Relaxed surfaces of RbYP4O12 (P21/c)

Miller indices refer to the conventional cell with roughly a = 10.5 Å, b = 9.0 Å, c = 12.9 Å, beta = 124.4°. A slab's termination, or an adsorbate's site, needn't be the most stable one. Unless it was free, the lattice is the bulk crystal's, which may come from another functional.

A (100) slab (96 O, 32 P, 8 Rb and 8 Y atoms), relaxed in r2SCAN:
144
Lattice="8.8822 0 0 0 12.766 0 0 0 35.1689" pbc="T T F"
O 3.708 3.164 7.965
O 0.733 9.547 7.965
P 4.302 3.025 9.278
P 0.14 9.408 9.278
O 4.898 1.501 9.455
O 8.425 7.884 9.455
O 5.325 3.97 9.843
O 7.998 10.353 9.843
O 3.081 2.962 10.416
O 1.36 9.345 10.416
O 7.005 6.045 10.511
O 6.319 12.428 10.511
P 5.5 0.88 10.776
P 7.823 7.263 10.776
Rb 0.487 0.881 10.977
Rb 3.954 7.264 10.977
O 1.854 4.854 11.408
O 2.587 11.237 11.408
O 4.118 0.424 11.492
O 0.323 6.807 11.492
O 6.178 1.964 11.562
O 7.145 8.347 11.562
P 2.88 3.657 11.82
P 1.561 10.04 11.82
Y 6.327 4.244 11.856
Y 6.996 10.627 11.856
O 4.122 4.341 12.295
O 0.319 10.724 12.295
P 0.762 5.553 12.365
P 3.679 11.936 12.365
O 8.51 4.592 12.52
O 4.813 10.975 12.52
O 2.208 2.67 12.715
O 2.233 9.053 12.715
O 6.062 6.082 13.221
O 7.262 12.465 13.221
O 1.449 6.067 13.582
O 2.993 12.45 13.582
O 0.4 1.069 13.947
O 4.041 7.452 13.947
O 6.571 3.277 13.982
O 6.752 9.66 13.982
P 8.076 0.283 14.319
P 5.248 6.666 14.319
O 4.735 1.529 14.473
O 8.588 7.912 14.473
Y 2.446 1.643 14.877
P 5.979 2.243 14.866
Y 1.995 8.026 14.877
P 7.344 8.626 14.866
O 2.994 3.849 15.062
O 1.447 10.232 15.062
O 7.09 1.142 15.25
O 6.234 7.525 15.25
O 4.869 5.523 15.359
O 8.454 11.906 15.359
Rb 8.322 5.003 15.555
Rb 5.001 11.386 15.555
P 3.464 4.967 15.918
P 0.977 11.35 15.918
O 2.539 6.099 16.202
O 1.902 12.482 16.202
O 5.832 2.925 16.311
O 7.491 9.308 16.311
O 0.822 2.513 16.411
O 3.619 8.896 16.411
O 3.681 1.802 17
O 0.76 8.185 17
O 4.002 4.329 17.29
O 0.44 10.713 17.29
P 4.654 2.86 17.406
P 8.669 9.243 17.406
P 0.213 2.408 17.762
P 4.228 8.791 17.762
O 8.443 0.938 17.878
O 4.881 7.321 17.878
O 8.122 3.465 18.169
O 5.201 9.848 18.169
O 5.263 2.754 18.758
O 8.06 9.138 18.758
O 1.391 2.342 18.858
O 3.05 8.725 18.858
O 6.343 5.551 18.967
O 6.98 11.934 18.967
P 7.905 0.3 19.251
P 5.418 6.683 19.251
Rb 3.881 0.264 19.614
Rb 0.56 6.647 19.614
O 4.013 6.127 19.81
O 0.428 12.51 19.81
O 2.649 4.126 19.919
O 1.793 10.509 19.919
O 7.435 1.418 20.107
O 5.888 7.801 20.107
P 1.538 3.024 20.303
Y 6.887 3.624 20.292
P 2.903 9.407 20.303
Y 6.436 10.007 20.292
O 0.294 3.738 20.696
O 4.147 10.121 20.696
P 3.635 4.984 20.85
P 0.807 11.368 20.85
O 2.13 1.991 21.187
O 4.841 4.198 21.221
O 2.311 8.374 21.187
O 8.482 10.581 21.221
O 7.434 5.584 21.587
O 5.89 11.967 21.587
O 2.821 5.569 21.948
O 1.621 11.952 21.948
O 6.649 2.597 22.454
O 6.674 8.98 22.454
O 4.069 0.676 22.649
O 0.372 7.059 22.649
P 8.12 6.097 22.804
P 5.203 12.48 22.804
O 8.563 0.926 22.874
O 4.76 7.309 22.874
Y 1.886 1.024 23.313
P 7.321 1.611 23.349
Y 2.555 7.407 23.313
P 6.002 7.994 23.349
O 1.737 3.303 23.607
O 2.704 9.686 23.607
O 8.559 4.843 23.676
O 4.764 11.226 23.676
O 6.295 0.413 23.761
O 7.028 6.796 23.761
Rb 4.928 4.386 24.192
Rb 8.395 10.769 24.192
P 1.059 4.387 24.393
P 3.382 10.771 24.393
O 1.878 5.605 24.658
O 2.563 11.988 24.658
O 7.522 2.305 24.753
O 5.801 8.688 24.753
O 0.884 1.298 25.326
O 3.557 7.681 25.326
O 0.457 3.766 25.714
O 3.984 10.149 25.714
P 8.743 2.242 25.891
P 4.581 8.625 25.891
O 8.149 2.103 27.203
O 5.174 8.486 27.203

A (11-1) slab (96 O, 32 P, 8 Rb and 8 Y atoms), relaxed in r2SCAN:
144
Lattice="10.9706 0 0 -2.8938 13.2902 0 0 0 31.0408" pbc="T T F"
O 5.496 1.928 7.844
Rb 9.935 0.243 9.137
P 5.048 1.579 9.18
O 5.416 8.459 9.29
O 3.582 2.299 9.494
O 4.847 0.154 9.621
O 7.336 6.875 9.748
O 8.394 2.442 9.76
O 0.921 6.744 9.787
O 7.737 9.352 9.848
O 9.346 5.413 10.044
O -1.061 8.279 10.128
P 6.569 8.246 10.154
O 1.313 2.773 10.301
O -1.215 10.823 10.258
O 2.162 0.374 10.448
O 5.87 2.35 10.35
O 7.02 4.528 10.399
O 5.388 11.879 10.352
P 2.48 1.831 10.51
P 0.439 7.977 10.485
O 1.236 9.216 10.464
P 8.01 5.751 10.648
P 7.328 2.921 10.654
Y 0.353 4.723 10.654
P -1.907 9.571 10.678
Y 0.906 11.823 10.776
O 3.004 11.324 11.091
P 4.339 12.008 11.388
O 6.343 8.227 11.647
Rb 3.653 8.623 11.666
O 7.076 0.08 12.025
O 3.106 2.198 11.961
O 0.295 7.341 12.029
O 7.5 2.841 12.141
O 8 6.183 12.082
O 8.832 9.357 12.137
O 1.904 4.978 12.321
O -0.818 4.174 12.373
O 1.019 13.169 12.549
O 0.423 10.636 12.709
O 4.833 10.992 12.651
P 3.881 1.28 13.039
Rb 5.311 4.736 13.043
O 5.122 1.959 13.469
P 0.202 7.514 13.577
Y 7.551 8.039 13.561
P 10.187 3.555 13.735
Y 7.484 1.302 13.819
P 1.727 4.919 13.814
Rb -1.961 12.204 13.773
O 9.739 2.156 13.897
P 5.718 11.285 13.902
O 1.211 8.644 13.967
P 0.946 10.268 14.046
O 6.837 10.301 13.99
O 6.097 12.732 13.992
O -1.151 7.683 14.115
O 2.784 1.317 14.227
O 0.737 3.735 14.231
O 0.865 6.245 14.201
O 2.445 10.703 14.236
O 5.32 7.867 14.351
O 2.914 4.841 14.679
O 7.186 3.432 14.811
O 9.477 4.534 14.773
O 7.438 5.982 14.814
O 3.27 13.014 14.823
O 4.698 10.952 15.139
P 7.936 4.643 15.224
O 0.115 10.611 15.222
P 3.259 11.612 15.303
P 4.818 7.615 15.738
P 3.034 1.293 15.817
O 7.962 8.616 15.819
O 3.379 8.275 15.902
O 3.785 2.504 16.23
O 4.807 6.213 16.218
O 0.638 13.245 16.227
O 1.494 1.402 16.268
O 8.057 1.095 16.362
O 2.757 11.359 16.689
O 10.234 2.202 16.809
O 8.187 4.619 16.814
O 5.631 8.523 16.805
O 7.212 12.981 16.84
O -1.743 11.543 16.925
O 1.98 6.494 17.049
P 7.13 8.958 16.995
O 1.232 3.78 17.143
P 2.359 7.941 17.139
O 1.24 8.925 17.051
O 6.865 10.583 17.074
P 9.244 1.018 17.227
Y 3.487 4.634 17.221
P 0.784 2.382 17.305
Rb -0.932 7.022 17.268
Y 0.526 11.188 17.48
P 7.875 11.712 17.464
O 5.849 3.977 17.572
Rb 5.66 1.2 17.998
P 7.09 4.656 18.002
O 7.654 8.59 18.332
O 3.244 8.234 18.389
O 7.058 6.058 18.492
O 9.066 0.958 18.72
O 0.818 1.762 18.668
O 3.471 3.095 18.899
O -0.755 9.87 18.904
O 3.894 5.856 19.015
O 7.782 11.886 19.012
O 0.077 13.043 18.959
O 7.864 3.738 19.08
Rb 4.424 10.603 19.375
O 1.734 11 19.393
P 3.738 7.218 19.653
O 5.073 7.902 19.95
Y 7.171 7.403 20.265
P 2.961 0.185 20.392
Y 10.617 1.213 20.387
P 3.643 3.015 20.386
P -0.987 9.656 20.363
P 8.491 4.105 20.531
O 3.951 1.408 20.642
O 8.808 5.563 20.593
O 6.841 10.01 20.577
P 7.638 11.25 20.555
O 9.658 3.163 20.74
O 5.1 3.586 20.691
O 2.689 7.347 20.689
O -1.679 8.403 20.783
O -1.832 10.947 20.912
P 1.508 10.981 20.887
O 1.624 0.523 20.996
O 0.34 9.874 21.193
O 2.576 3.494 21.281
O 0.741 12.351 21.293
O 7.156 12.482 21.253
O 6.124 5.782 21.42
O 7.389 3.637 21.547
O 2.661 10.767 21.751
P 5.922 4.357 21.861
Rb 1.035 5.693 21.904
O 5.474 4.008 23.197

A (11-1) slab (144 O, 48 P, 12 Rb and 12 Y atoms), relaxed in r2SCAN:
216
Lattice="10.9706 0 0 -2.8938 13.2902 0 0 0 37.648" pbc="T T F"
O 5.565 1.816 7.881
Rb 8.035 0.251 7.954
P 5.025 1.561 9.217
O 5.396 8.411 9.343
O 3.565 2.272 9.427
O 8.256 2.452 9.572
O 4.848 0.14 9.675
O 0.912 6.716 9.78
O 7.354 6.868 9.791
O 7.702 9.335 9.896
O 9.339 5.369 10.101
O -1.083 8.24 10.101
O 5.086 11.926 10.076
P 6.554 8.215 10.207
O 1.353 2.826 10.313
O -1.227 10.776 10.28
O 5.806 2.387 10.365
O 6.986 4.536 10.399
O 2.177 0.397 10.488
P 2.484 1.851 10.509
P 0.401 7.923 10.503
P 7.303 2.926 10.584
O 1.199 9.156 10.578
Y 0.371 4.732 10.721
P 8.002 5.73 10.693
P -1.92 9.527 10.696
Y 0.797 11.856 10.843
O 2.874 11.297 11.161
P 4.228 12.008 11.278
O 6.321 8.178 11.7
Rb 3.631 8.611 11.703
O 3.177 2.245 11.92
O 7.026 0.059 11.963
O 7.592 2.801 12.045
O 0.205 7.206 12.026
O 7.97 6.139 12.131
O 8.85 9.258 12.149
O -0.776 4.224 12.449
O 1.96 4.958 12.418
O 4.936 10.977 12.43
O 0.948 13.204 12.634
O 0.268 10.682 12.726
P 3.893 1.34 13.048
Rb 5.291 4.758 12.989
O 5.167 1.981 13.438
P 0.18 7.476 13.568
Y 7.534 8.045 13.625
Y 7.518 1.289 13.739
P 5.728 11.264 13.746
P -0.763 3.564 13.791
O 1.203 8.634 13.821
O 9.78 2.158 13.895
P 1.748 4.92 13.905
O 6.838 10.276 13.892
Rb -1.997 12.329 13.893
O 6.094 12.709 13.861
P 0.906 10.247 13.988
O 2.399 10.719 14.08
O 2.808 1.529 14.237
O -1.146 7.666 14.165
O 0.745 3.756 14.332
O 0.89 6.261 14.255
O 5.269 7.861 14.465
O 7.151 3.469 14.703
O 3.291 13.005 14.729
O 9.463 4.525 14.824
O 2.917 4.855 14.805
O 7.439 6.003 14.876
O 4.666 10.901 14.938
P 7.908 4.634 15.214
O 0.144 10.471 15.235
P 3.251 11.59 15.158
P 3.047 1.32 15.816
P 4.807 7.662 15.871
O 7.91 8.616 15.907
O 0.645 13.23 16.05
O 8.128 1.204 16.079
O 3.33 8.279 16.058
O 1.529 1.422 16.296
O 3.823 2.467 16.371
O 4.792 6.278 16.413
O 2.743 11.302 16.529
O 7.246 13.051 16.575
O 10.276 2.266 16.781
O 8.112 4.52 16.808
O -1.727 11.618 16.817
O 5.586 8.633 16.885
P 9.258 1.032 17.016
O 6.895 10.673 17.03
P 7.108 9.078 17.073
O 1.994 6.454 17.238
Rb -1.059 7.04 17.201
O 1.204 8.868 17.249
O 1.3 3.738 17.323
Y 3.516 4.576 17.261
P 2.337 7.911 17.276
P 0.786 2.339 17.386
Y 0.544 11.218 17.362
P 7.912 11.859 17.424
O 5.762 4.013 17.621
Rb 5.883 1.082 17.907
P 7.046 4.651 18.005
O 7.569 8.713 18.44
O 8.925 0.906 18.466
O 7.109 6.057 18.479
O 3.241 8.208 18.573
O 0.768 1.658 18.706
O 0.313 13.05 18.764
O -0.768 10.215 18.942
O 7.764 12.112 18.884
O 7.73 3.664 19.075
O 3.401 3.159 19.208
O 3.861 5.815 19.169
O 2.046 10.966 19.182
P 3.924 7.222 19.642
Rb 5.088 10.791 19.741
O 5.209 7.86 20.027
P 3.058 0.014 20.224
Y 10.427 0.654 20.286
O -1.3 8.135 20.325
P -0.786 9.534 20.262
O 9.767 3.005 20.399
P 8.634 3.961 20.372
Rb 1.059 4.832 20.447
O 8.977 5.418 20.41
Y 7.455 7.296 20.387
O 4.076 1.199 20.618
P 3.863 2.795 20.575
P 1.713 10.84 20.632
O 1.727 0.254 20.831
O 5.385 3.239 20.763
O 2.859 7.353 20.84
O 0.694 9.606 20.867
O 8.228 0.571 21.118
O 0.83 12.111 21.073
O 6.179 5.594 21.234
O 7.148 9.406 21.277
O -1.529 10.45 21.352
O 7.641 3.594 21.59
O 2.843 10.669 21.569
O 7.431 11.933 21.598
O 3.061 3.257 21.741
P 6.163 4.21 21.777
P 7.924 10.552 21.832
O -0.144 1.401 22.413
P 3.063 7.238 22.434
P 7.719 0.283 22.49
O 6.304 0.972 22.71
O 3.532 5.869 22.772
O 8.054 7.018 22.843
O 1.507 7.348 22.824
O 3.82 8.403 22.945
O 4.786 12.157 22.919
O 5.701 4.012 23.183
O -0.745 8.117 23.316
O -0.89 5.611 23.393
O 8.162 10.343 23.411
O 1.146 4.206 23.483
O 8.572 1.153 23.568
P 10.065 1.626 23.66
P 9.223 6.952 23.743
O 4.132 1.597 23.755
O 9.767 3.238 23.827
O 1.191 9.714 23.753
O 1.982 12.453 23.787
Rb -0.897 12.834 23.755
P 5.242 0.608 23.902
P 0.763 8.308 23.857
Y 3.453 10.583 23.909
Y 3.436 3.827 24.023
P -0.18 4.396 24.08
O 5.804 9.892 24.21
P 7.078 10.533 24.6
Rb 5.68 7.114 24.659
O 10.702 1.19 24.922
O 7.129 11.958 25.014
O 6.035 0.895 25.218
O 9.011 6.915 25.23
O 0.776 7.649 25.198
O 2.121 2.614 25.499
O 3.001 5.733 25.516
O -0.205 4.667 25.621
O 3.378 9.072 25.603
O 7.794 9.627 25.728
O 3.945 11.814 25.685
Rb 7.339 3.261 25.945
O 4.649 3.694 25.948
P 3.849 13.155 26.37
O 8.096 0.575 26.487
Y 10.173 0.017 26.805
Y -0.371 7.141 26.927
P 1.92 2.345 26.952
P 2.968 6.142 26.955
O 9.771 2.716 27.07
P -0.401 3.949 27.145
P 3.667 8.946 27.064
P 8.487 10.021 27.139
O 3.984 7.337 27.249
O -2.177 11.476 27.16
O -1.353 9.046 27.335
O 5.165 9.486 27.283
O 1.227 1.096 27.368
P 4.416 3.657 27.441
O 1.083 3.633 27.547
O 1.632 6.503 27.547
O 2.991 13.237 27.572
O 3.269 2.537 27.752
O 3.617 5.004 27.857
O -0.912 5.156 27.868
O 6.123 11.733 27.973
O 2.715 9.421 28.076
O 7.405 9.601 28.221
O 5.575 3.461 28.305
P 5.945 10.311 28.431
Rb 2.936 11.622 29.694
O 5.406 10.057 29.767

A (011) slab (96 O, 32 P, 8 Rb and 8 Y atoms), relaxed in r2SCAN with the first 54 atoms held:
144
Lattice="10.301 0 0 3.0819 13.775 0 0 0 29.1841" pbc="T T F"
P 1.873 2.425 12.101
O 11.978 11.264 12.138
O 3.201 1.769 12.214
P 2.257 5.341 12.206
O 8.746 10.249 12.179
O 5.579 10.283 12.208
O 3.49 8.934 12.447
O 5.286 4.045 12.531
O 7.525 5.632 12.534
P 4.837 11.676 12.534
O 5.885 12.724 12.62
O 11.167 8.296 12.793
O 5.826 1.536 12.901
P 8.446 4.505 12.87
O 8.724 12.593 13.128
O 0.977 2.428 13.291
P 5.985 2.964 13.275
O 7.571 3.236 13.328
P 8.949 11.163 13.469
O 2.032 5.246 13.673
O 3.916 11.534 13.701
Rb 8.179 0.024 13.86
O 9.495 4.766 13.888
Y 12.418 9.92 13.984
O 10.215 10.79 14.15
O 7.72 10.604 14.344
Rb 8.813 7.605 14.445
Rb 4.57 6.17 14.739
O 5.663 3.171 14.84
O 3.168 2.985 15.034
Y 0.965 3.855 15.2
O 3.888 9.009 15.296
Rb 5.204 13.751 15.324
O 9.467 2.241 15.483
O 11.351 8.529 15.511
P 4.434 2.612 15.715
O 5.812 10.539 15.856
P 7.398 10.811 15.909
O 12.405 11.347 15.893
O 4.659 1.182 16.056
P 4.936 9.27 16.315
O 7.557 12.239 16.283
O 2.216 5.479 16.391
O 7.498 1.051 16.564
P 8.546 2.099 16.65
O 9.892 4.841 16.737
O 5.858 8.143 16.651
O 8.097 9.73 16.654
O 1.405 2.511 17.047
O 4.637 3.526 17.005
O 7.804 3.492 16.976
P 11.126 8.434 16.978
O 10.182 12.006 16.971
P 11.51 11.35 17.083
O 5.553 8.99 7.901
O 3.079 8.65 8.208
Rb 5.284 11.661 8.416
O 0.92 0.758 8.492
O 8.042 0.24 8.6
Rb 1.265 5.234 8.634
O 9.608 8.116 8.652
P 4.511 8.372 8.752
Y 11.494 9.523 8.793
O 2.725 2.491 9.069
O 9.435 3.625 9.112
O 4.68 6.95 9.229
O 4.356 4.321 9.43
P 4.138 2.884 9.549
P 1.835 1.09 9.57
O 12.574 11.218 9.619
O 7.599 6.806 9.652
P 8.607 7.872 9.754
O 5.074 1.83 9.909
O 2.9 0.136 9.988
P 7.955 0.388 10.046
O 9.924 10.608 9.968
O 7.089 4.006 10.137
O 7.854 9.242 10.13
P 8.461 3.397 10.19
O 4.536 9.279 10.184
O 11.814 8.125 10.341
O 7.666 11.735 10.427
O 8.295 1.857 10.605
P 8.579 10.581 10.617
O 1.117 1.758 10.841
Y 5.813 5.77 10.819
O 12.308 13.412 10.836
O 9.843 13.67 10.811
P 12.668 11.888 10.964
O 9.456 7.609 11.119
O 3.955 11.977 11.221
Y 4.632 0.055 11.542
O 2.068 3.906 11.502
P 10.998 7.63 11.49
O 9.161 3.937 11.569
O 11.271 6.059 11.553
O 3.502 5.952 11.698
P 4.782 8.952 11.703
O 5.711 7.794 11.905
O 7.672 5.981 17.279
P 8.601 4.823 17.481
O 9.881 7.823 17.486
O 2.112 7.716 17.631
O 4.222 9.838 17.615
Y 8.751 13.72 17.642
P 2.384 6.145 17.694
O 11.315 9.869 17.682
O 9.428 1.798 17.963
O 3.927 6.166 18.066
P 0.715 1.887 18.22
O 1.075 0.363 18.348
O 12.266 12.017 18.343
O 3.54 0.105 18.373
Y 7.57 8.005 18.366
P 4.804 3.194 18.567
O 5.088 11.918 18.579
O 5.717 2.04 18.757
O 1.569 5.65 18.843
O 8.847 4.495 19
O 6.294 9.769 19.047
P 4.922 10.378 18.994
O 5.529 4.533 19.054
P 5.428 13.387 19.138
O 3.459 3.167 19.217
O 10.483 13.639 19.196
O 8.309 11.945 19.275
P 4.776 5.903 19.43
O 5.784 6.969 19.532
O 0.809 2.557 19.566
P 9.244 10.891 19.635
P 11.548 12.685 19.614
O 9.027 9.454 19.755
O 8.703 6.825 19.955
O 3.948 10.15 20.072
O 10.658 11.284 20.115
Y 1.889 4.252 20.391
P 8.871 5.403 20.433
O 3.775 5.659 20.532
Rb 12.118 8.54 20.55
O 5.341 13.535 20.585
O 12.463 13.017 20.692
Rb 8.099 2.114 20.768
O 10.304 5.125 20.976
O 7.83 4.785 21.283

A (10-1) slab (96 O, 32 P, 8 Rb and 8 Y atoms), relaxed in r2SCAN with the first 110 atoms held:
144
Lattice="8.8822 0 0 0 10.9706 0 0 0 39.3105" pbc="T T F"
Y 6.462 0.563 12.228
Y 2.42 7.514 12.253
O 1.855 1.177 12.474
O 4.184 0.283 12.606
P 5.964 7.93 12.643
O 7.001 2.788 12.893
O 6.599 9.254 12.865
O 8.526 0.188 13.231
O 8.453 4.741 13.606
P 0.826 0.963 13.692
O 3.677 5.999 13.683
O 0.429 2.488 13.928
O 0.83 6.873 13.91
P 7.909 3.274 13.969
Rb 3.866 3.007 14.149
O 5.83 7.252 14.097
O 2.959 8.802 14.061
O 6.028 0.685 14.56
P 0.219 5.756 14.676
P 4.661 6.359 14.748
O 1.587 0.46 14.864
O 1.389 4.863 15.327
Rb 8.307 9.108 15.275
O 7.4 3.313 15.364
O 5.271 5.242 15.514
P 3.468 8.841 15.455
O 4.87 9.627 15.496
P 5.268 0.182 15.732
O 8.118 6.116 15.741
O 4.012 7.374 15.819
O 4.084 0.957 16.193
O 2.56 9.327 16.531
O 2.158 2.862 16.559
O 8.625 0.862 16.819
P 1.523 4.185 16.781
O 6.296 10.938 16.95
Y 2.021 0.582 17.196
Y 6.861 4.601 17.172
O 2.586 5.215 17.417
O 0.257 4.321 17.549
P 7.359 0.998 17.587
O 6.724 2.322 17.808
O 6.322 6.826 17.836
O 4.798 4.227 18.174
O 4.87 8.78 18.549
P 3.615 5.001 18.635
O 0.764 10.037 18.626
O 4.012 6.527 18.871
P 5.415 7.313 18.912
O 3.611 10.911 18.853
O 7.493 0.32 19.04
O 1.482 1.87 19.004
Rb 0.575 7.046 19.093
O 7.295 4.723 19.503
P 4.222 9.795 19.619
P 8.663 10.397 19.692
O 2.854 4.498 19.807
Rb 5.016 2.176 20.218
O 5.923 7.352 20.307
O 3.052 8.901 20.27
P 0.974 1.909 20.399
O 8.453 2.695 20.439
O 8.052 9.281 20.457
P 8.056 4.22 20.675
O 5.205 10.155 20.684
O 0.429 0.442 20.762
O 0.357 4.995 21.137
O 1.881 2.395 21.474
O 2.283 6.9 21.502
P 2.918 8.223 21.724
O 4.698 4.9 21.762
O 7.027 4.006 21.893
Y 2.42 4.62 22.139
Y 6.462 8.64 22.115
O 1.855 9.254 22.36
P 5.964 5.037 22.53
O 4.184 8.36 22.492
O 6.599 6.36 22.752
O 7.001 10.865 22.779
O 8.526 8.265 23.117
O 8.453 1.847 23.492
O 3.677 3.105 23.569
P 0.826 9.04 23.578
O 0.83 3.979 23.797
O 0.429 10.565 23.814
P 7.909 0.38 23.855
O 2.959 5.908 23.947
Rb 3.866 0.114 24.036
O 5.83 4.359 23.984
O 6.028 8.761 24.446
P 0.219 2.863 24.562
P 4.661 3.465 24.635
O 1.587 8.537 24.75
O 7.4 0.419 25.25
O 1.389 1.969 25.213
Rb 8.307 6.214 25.161
P 3.468 5.947 25.342
O 5.271 2.349 25.4
O 4.87 6.733 25.383
O 8.118 3.222 25.627
P 5.268 8.258 25.618
O 4.012 4.48 25.705
O 4.084 9.033 26.08
O 2.56 6.434 26.417
O 2.158 10.938 26.445
P 1.523 1.291 26.667
O 8.625 8.939 26.705
O 6.296 8.045 26.836
Y 6.861 1.708 27.058
Y 2.021 8.658 27.082
O 7.241 10.133 8.089
O 4.56 1.27 8.299
Rb 6.752 3.566 8.777
P 7.031 10.042 9.523
P 4.693 0.851 9.689
O 7.683 6.063 9.726
O 5.415 10.367 9.942
O 7.167 8.519 10.063
O 3.206 0.612 10.349
O 7.755 10.924 10.513
O 5.434 1.793 10.633
P 7.914 7.215 10.614
O 0.459 7.477 11.062
O 2.27 9.719 11.72
P 2.919 0.09 11.831
O 4.656 7.821 11.907
O 7.037 6.968 11.98
O 2.596 2.253 27.331
O 0.215 1.401 27.404
P 7.36 9.132 27.48
O 6.711 10.473 27.591
O 4.9 1.744 28.249
P 3.473 2.007 28.697
O 0.992 7.428 28.677
O 3.314 9.271 28.796
O 7.647 8.611 28.961
O 2.725 0.704 29.251
O 0.974 9.825 29.368
O 3.241 3.16 29.583
P 0.252 8.37 29.621
P 2.589 10.151 29.787
Rb 2.292 5.647 30.536
O 0.118 7.95 31.011
O 2.8 10.056 31.221
